Relaxed structures: I-42m Cu2CdSiTe4(001) on P4mm BaTiO3(100)

2 cells of Cu2CdSiTe4(001) on 5 of BaTiO3(100), with [110] along [02-1]; the film is strained by +4.3% and +2.7% in the plane and −4.9% along its normal. The learned potential PET-MAD placed the film on the substrate, for up to three pairs of terminations. DFT then relaxed up to 6 Å on each side of the interface, with the rest of the substrate held and the rest of the film rigid, and the same atoms of each slab alone.

The interface (25 Ba, 8 Cd, 16 Cu, 75 O, 8 Si, 32 Te and 25 Ti atoms), relaxed in r2SCAN+rVV10:
189
Lattice="-7.9523 4.0379 0 -3.9762 -8.0758 0 0 0 53.76" pbc="T T F"
Ba -3.967 -8.055 6.612
O -5.971 -6.108 6.567
Ba -7.943 -4.018 6.612
Ba -3.967 -4.018 6.612
O -9.947 -2.07 6.567
O -5.971 -2.07 6.567
O -1.995 -2.07 6.567
Ba -7.943 0.02 6.612
Ba -3.966 0.02 6.612
O -5.971 1.968 6.567
O -3.985 -6.096 8.477
Ti -5.949 -6.001 8.459
O -9.943 -4.107 8.47
O -5.966 -4.107 8.47
O -7.961 -2.058 8.477
O -3.985 -2.058 8.477
Ti -9.925 -1.964 8.459
Ti -5.949 -1.964 8.459
Ti -1.972 -1.964 8.459
O -9.943 -0.069 8.47
O -5.966 -0.069 8.47
O -1.99 -0.069 8.47
O -7.961 1.98 8.477
O -3.985 1.98 8.477
Ti -5.949 2.074 8.459
Ba -3.973 -8.062 10.517
O -5.966 -6.103 10.507
Ba -7.949 -4.024 10.517
Ba -3.973 -4.024 10.517
O -9.943 -2.065 10.507
O -5.966 -2.065 10.507
O -1.99 -2.065 10.507
Ba -7.949 0.014 10.517
Ba -3.973 0.014 10.517
O -5.966 1.973 10.507
O -3.976 -6.101 12.477
Ti -5.964 -5.989 12.477
O -9.94 -4.123 12.477
O -5.964 -4.123 12.477
O -7.952 -2.064 12.477
O -3.976 -2.063 12.477
Ti -9.94 -1.951 12.477
Ti -5.964 -1.951 12.477
Ti -1.988 -1.951 12.477
O -9.94 -0.085 12.477
O -5.964 -0.085 12.477
O -1.988 -0.085 12.477
O -7.952 1.974 12.477
O -3.976 1.974 12.477
Ti -5.964 2.087 12.477
Ba -3.976 -8.063 14.465
O -5.964 -6.101 14.465
Ba -7.952 -4.025 14.465
Ba -3.976 -4.025 14.465
O -9.94 -2.064 14.465
O -5.964 -2.063 14.465
O -1.988 -2.063 14.465
Ba -7.952 0.013 14.465
Ba -3.976 0.013 14.465
O -5.964 1.974 14.465
O -3.976 -6.101 16.453
Ti -5.964 -5.989 16.453
O -9.94 -4.123 16.453
O -5.964 -4.123 16.453
O -7.952 -2.064 16.453
O -3.976 -2.063 16.453
Ti -9.94 -1.951 16.453
Ti -5.964 -1.951 16.453
Ti -1.988 -1.951 16.453
O -9.94 -0.085 16.453
O -5.964 -0.085 16.453
O -1.988 -0.085 16.453
O -7.952 1.974 16.453
O -3.976 1.974 16.453
Ti -5.964 2.087 16.453
Ba -3.976 -8.063 18.442
O -5.964 -6.101 18.442
Ba -7.952 -4.025 18.442
Ba -3.976 -4.025 18.442
O -9.94 -2.064 18.442
O -5.964 -2.063 18.442
O -1.988 -2.063 18.442
Ba -7.952 0.013 18.442
Ba -3.976 0.013 18.442
O -5.964 1.974 18.442
O -3.937 -6.106 20.429
Ti -6.026 -5.974 20.425
O -9.929 -4.138 20.422
O -5.947 -4.132 20.428
O -7.904 -2.072 20.425
O -3.933 -2.074 20.428
Ti -10.003 -1.937 20.432
Ti -6.023 -1.94 20.386
Ti -2.048 -1.938 20.416
O -9.92 -0.094 20.431
O -5.948 -0.101 20.417
O -1.975 -0.098 20.432
O -7.915 1.966 20.425
O -3.937 1.968 20.424
Ti -6.032 2.099 20.4
O -5.952 -6.098 22.427
Ba -7.989 -4.037 22.443
O -9.92 -2.074 22.418
O -5.931 -2.061 22.407
O -1.967 -2.067 22.434
O -5.947 1.949 22.401
Ba -4.003 -8.036 22.497
Ba -3.965 -4.057 22.491
Ba -7.968 0.012 22.484
Ba -3.995 0.005 22.482
Ti -6.026 -2.043 24.247
Ti -6.096 -5.95 24.349
Ti -2.059 -1.904 24.322
Ti -6.046 2.117 24.268
O -3.914 -6.122 24.428
O -9.912 -4.186 24.362
O -5.947 -4.115 24.351
O -7.867 -2.106 24.353
O -3.9 -2.128 24.383
Ti -9.924 -1.929 24.369
O -9.884 -0.16 24.411
O -5.922 -0.165 24.446
O -1.971 -0.112 24.386
O -7.886 1.966 24.365
O -3.934 1.951 24.378
Cu -3.978 -6.126 26.356
Cu -5.928 -0.022 26.412
Te -9.694 -2.815 27.307
Te -3.752 -0.894 27.31
Te -8.111 0.881 27.262
Te -6.123 -5.301 27.363
Cd -4.915 -3.035 28.813
Cd -6.956 3.017 28.783
Si -8.892 -0.948 28.867
Si -2.974 0.923 28.908
Te -2.789 -4.133 30.412
Te -7.084 -1.946 30.385
Te -1.112 0.064 30.424
Te -4.798 1.931 30.39
Cu -3.944 -6.068 31.68
Cu -7.921 -4.05 31.671
Cu -1.957 -2.031 31.671
Cu -5.932 -0.011 31.68
Te -5.849 -4.884 32.952
Te -9.993 -3.218 32.954
Te -4.029 -1.199 32.954
Te -7.837 1.173 32.952
Si -4.939 -3.042 34.477
Cd -8.916 -1.022 34.479
Cd -2.951 0.997 34.479
Si -6.927 3.015 34.477
Te -3.122 -3.96 36.02
Te -6.756 -2.119 36.019
Te -0.792 -0.1 36.019
Te -5.11 2.097 36.02
Cu -3.945 -6.069 37.274
Cu -7.92 -4.049 37.283
Cu -1.956 -2.03 37.283
Cu -5.933 -0.012 37.274
Te -6.017 -5.236 38.557
Te -9.825 -2.865 38.556
Te -3.861 -0.846 38.556
Te -8.005 0.82 38.557
Cd -4.939 -3.041 40.083
Si -8.915 -1.023 40.081
Si -2.951 0.996 40.081
Cd -6.928 3.016 40.083
Te -2.78 -4.138 41.623
Te -7.098 -1.941 41.624
Te -1.134 0.078 41.624
Te -4.768 1.919 41.623
Cu -3.944 -6.068 42.886
Cu -7.921 -4.05 42.878
Cu -1.957 -2.031 42.878
Cu -5.932 -0.011 42.886
Te -5.86 -4.883 44.156
Te -9.985 -3.217 44.154
Te -4.02 -1.198 44.154
Te -7.848 1.174 44.156
Si -4.939 -3.042 45.672
Cd -8.92 -1.026 45.735
Cd -2.956 0.993 45.735
Si -6.927 3.015 45.672
Cu -7.932 -4.022 47.213
Te -6.63 -1.97 47.247
Cu -1.968 -2.003 47.213
Te -0.666 0.048 47.247
Te -3.235 -4.079 47.252
Te -5.223 1.978 47.252

The strained slab of I-42m Cu2CdSiTe4(001) alone (8 Cd, 16 Cu, 8 Si and 32 Te atoms), relaxed in r2SCAN+rVV10:
64
Lattice="-7.9523 4.0379 0 -3.9762 -8.0758 0 0 0 33.6" pbc="T T F"
Cu -3.953 -6.071 6.787
Te -6.21 -5.197 6.803
Te -9.646 -2.899 6.801
Te -3.682 -0.88 6.801
Cu -5.941 -0.014 6.787
Te -8.199 0.86 6.803
Cd -4.95 -3.035 8.323
Cd -6.938 3.022 8.323
Si -8.925 -1.019 8.384
Si -2.961 1 8.384
Te -2.804 -4.14 9.927
Te -7.096 -1.934 9.928
Te -1.131 0.085 9.928
Te -4.793 1.917 9.927
Cu -3.957 -6.064 11.194
Cu -7.934 -4.047 11.185
Cu -1.97 -2.028 11.185
Cu -5.945 -0.008 11.194
Te -5.862 -4.881 12.466
Te -10.006 -3.214 12.468
Te -4.042 -1.195 12.468
Te -7.85 1.176 12.466
Si -4.952 -3.039 13.991
Cd -8.928 -1.019 13.993
Cd -2.964 1 13.993
Si -6.94 3.018 13.991
Te -3.134 -3.957 15.534
Te -6.769 -2.116 15.533
Te -0.805 -0.097 15.533
Te -5.122 2.1 15.534
Cu -3.958 -6.066 16.788
Cu -7.933 -4.046 16.797
Cu -1.969 -2.027 16.797
Cu -5.946 -0.009 16.788
Te -6.03 -5.233 18.071
Te -9.838 -2.862 18.069
Te -3.874 -0.843 18.069
Te -8.018 0.824 18.071
Cd -4.952 -3.038 19.596
Si -8.928 -1.02 19.595
Si -2.964 0.999 19.595
Cd -6.94 3.019 19.596
Te -2.793 -4.135 21.136
Te -7.111 -1.938 21.137
Te -1.146 0.081 21.137
Te -4.781 1.922 21.136
Cu -3.957 -6.064 22.4
Cu -7.934 -4.047 22.391
Cu -1.97 -2.028 22.391
Cu -5.945 -0.008 22.4
Te -5.873 -4.88 23.669
Te -9.997 -3.213 23.667
Te -4.033 -1.194 23.667
Te -7.861 1.177 23.669
Si -4.952 -3.038 25.186
Cd -8.933 -1.023 25.248
Cd -2.969 0.996 25.248
Si -6.94 3.019 25.186
Cu -7.945 -4.019 26.727
Cu -1.98 -2 26.727
Te -3.248 -4.075 26.766
Te -6.643 -1.967 26.761
Te -0.679 0.052 26.761
Te -5.236 1.982 26.766

The interface (25 Ba, 8 Cd, 16 Cu, 75 O, 8 Si, 32 Te and 25 Ti atoms), relaxed in r2SCAN+rVV10:
189
Lattice="-7.9523 4.0379 0 -3.9762 -8.0758 0 0 0 56" pbc="T T F"
O -3.88 -6.147 7.499
O -9.894 -4.188 7.521
O -5.917 -4.189 7.521
O -7.856 -2.109 7.499
O -3.88 -2.109 7.499
O -9.893 -0.151 7.521
O -5.917 -0.151 7.521
O -1.941 -0.151 7.521
O -7.856 1.929 7.499
O -3.88 1.929 7.499
Ti -6.04 -5.98 7.631
Ti -10.016 -1.942 7.631
Ti -6.04 -1.942 7.631
Ti -2.064 -1.942 7.631
Ti -6.04 2.096 7.631
Ba -7.971 -4.029 9.431
Ba -3.995 -4.029 9.431
Ba -7.971 0.009 9.431
Ba -3.995 0.009 9.431
Ba -0.019 0.009 9.431
O -5.942 -6.109 9.511
O -9.918 -2.072 9.511
O -5.942 -2.072 9.511
O -1.966 -2.072 9.511
O -5.942 1.966 9.511
O -3.928 -6.114 11.499
Ti -6.033 -5.975 11.516
O -9.921 -4.141 11.501
O -5.945 -4.141 11.501
O -7.904 -2.076 11.499
O -3.928 -2.076 11.499
Ti -10.009 -1.937 11.516
Ti -6.033 -1.937 11.516
Ti -2.057 -1.937 11.516
O -9.921 -0.103 11.501
O -5.945 -0.103 11.501
O -1.969 -0.103 11.501
O -7.904 1.962 11.499
O -3.928 1.962 11.499
Ti -6.033 2.101 11.516
Ba -3.976 -8.063 13.484
O -5.964 -6.101 13.484
Ba -7.952 -4.025 13.484
Ba -3.976 -4.025 13.484
O -9.94 -2.064 13.484
O -5.964 -2.063 13.484
O -1.988 -2.063 13.484
Ba -7.952 0.013 13.484
Ba -3.976 0.013 13.484
O -5.964 1.974 13.484
O -3.976 -6.101 15.472
Ti -5.964 -5.989 15.472
O -9.94 -4.123 15.472
O -5.964 -4.123 15.472
O -7.952 -2.064 15.472
O -3.976 -2.063 15.472
Ti -9.94 -1.951 15.472
Ti -5.964 -1.951 15.472
Ti -1.988 -1.951 15.472
O -9.94 -0.085 15.472
O -5.964 -0.085 15.472
O -1.988 -0.085 15.472
O -7.952 1.974 15.472
O -3.976 1.974 15.472
Ti -5.964 2.087 15.472
Ba -3.976 -8.063 17.46
O -5.964 -6.101 17.46
Ba -7.952 -4.025 17.46
Ba -3.976 -4.025 17.46
O -9.94 -2.064 17.46
O -5.964 -2.063 17.46
O -1.988 -2.063 17.46
Ba -7.952 0.013 17.46
Ba -3.976 0.013 17.46
O -5.964 1.974 17.46
O -3.976 -6.101 19.449
Ti -5.964 -5.989 19.449
O -9.94 -4.123 19.449
O -5.964 -4.123 19.449
O -7.952 -2.064 19.449
O -3.976 -2.063 19.449
Ti -9.94 -1.951 19.449
Ti -5.964 -1.951 19.449
Ti -1.988 -1.951 19.449
O -9.94 -0.085 19.449
O -5.964 -0.085 19.449
O -1.988 -0.085 19.449
O -7.952 1.974 19.449
O -3.976 1.974 19.449
Ti -5.964 2.087 19.449
Ba -7.969 -4.012 21.414
Ba -3.96 -4.011 21.418
O -9.956 -2.063 21.41
O -5.959 -2.081 21.417
O -1.991 -2.049 21.416
Ba -7.955 0.012 21.413
Ba -3.99 -0.007 21.417
O -5.95 1.968 21.41
Ba -7.939 4.031 21.416
O -5.964 -6.095 21.478
Ti -5.967 -6.015 23.383
O -9.937 -4.11 23.434
O -7.953 -2.052 23.421
O -3.974 -2.054 23.449
O -9.946 -0.056 23.443
O -5.963 -0.075 23.441
O -7.951 1.98 23.425
O -3.998 -6.099 23.474
O -5.964 -4.138 23.478
Ti -9.937 -1.955 23.472
Ti -5.97 -1.962 23.475
Ti -1.992 -1.96 23.483
O -1.987 -0.043 23.481
O -3.95 1.97 23.475
Ti -5.974 2.064 23.471
Ba -11.897 -4.042 25.331
Ba -7.977 -4.012 25.323
O -9.924 -2.057 25.325
O -5.978 -2.079 25.346
O -5.98 1.957 25.326
Ba -3.961 -4.022 25.356
O -1.97 -2.054 25.351
Ba -7.956 0.016 25.354
Ba -4.004 0.007 25.361
O -5.963 -6.097 25.555
Cu -5.976 -6.065 27.419
Te -3.897 -6.84 28.711
Te -8.056 -5.274 28.699
Te -2.269 -3.165 28.686
Te -5.703 -0.879 28.681
Cu -7.972 -0.03 28.853
Cd -6.987 -3.077 30.201
Cd -1 -0.959 30.206
Si -3.057 -5.033 30.267
Si -4.926 1 30.261
Te -4.851 -4.109 31.829
Te -9.138 -1.919 31.778
Te -3.134 0.078 31.828
Te -6.795 1.924 31.774
Cu -5.979 -6.053 33.077
Cu -9.956 -4.035 33.068
Cu -3.992 -2.017 33.068
Cu -7.967 0.003 33.077
Te -7.884 -4.87 34.349
Te -1.92 -2.851 34.349
Te -4.076 -7.241 34.351
Te -6.064 -1.184 34.351
Cd -2.998 -5.046 35.877
Si -6.974 -3.028 35.875
Si -1.01 -1.009 35.875
Cd -4.986 1.011 35.877
Te -5.157 -3.946 37.418
Te -8.791 -2.105 37.417
Te -2.827 -0.086 37.417
Te -7.145 2.111 37.418
Cu -5.98 -6.054 38.672
Cu -9.955 -4.035 38.68
Cu -3.991 -2.016 38.68
Cu -7.968 0.002 38.672
Te -3.908 -6.889 39.953
Te -8.052 -5.222 39.955
Te -2.088 -3.203 39.955
Te -5.896 -0.832 39.953
Si -2.998 -5.047 41.478
Cd -6.975 -3.027 41.48
Cd -1.01 -1.008 41.48
Si -4.986 1.01 41.478
Te -4.815 -4.124 43.02
Te -9.133 -1.927 43.021
Te -3.169 0.092 43.021
Te -6.803 1.933 43.02
Cu -5.979 -6.053 44.284
Cu -9.956 -4.035 44.275
Cu -3.992 -2.017 44.275
Cu -7.967 0.003 44.284
Te -4.067 -7.24 45.551
Te -7.895 -4.869 45.553
Te -1.931 -2.85 45.553
Te -6.055 -1.183 45.551
Cd -3.003 -5.049 47.132
Si -6.974 -3.027 47.07
Si -1.01 -1.008 47.07
Cd -4.991 1.007 47.132
Te -5.27 -4.064 48.65
Cu -9.967 -4.008 48.611
Te -8.666 -1.956 48.645
Cu -4.003 -1.989 48.611
Te -2.701 0.063 48.645
Te -7.258 1.993 48.65
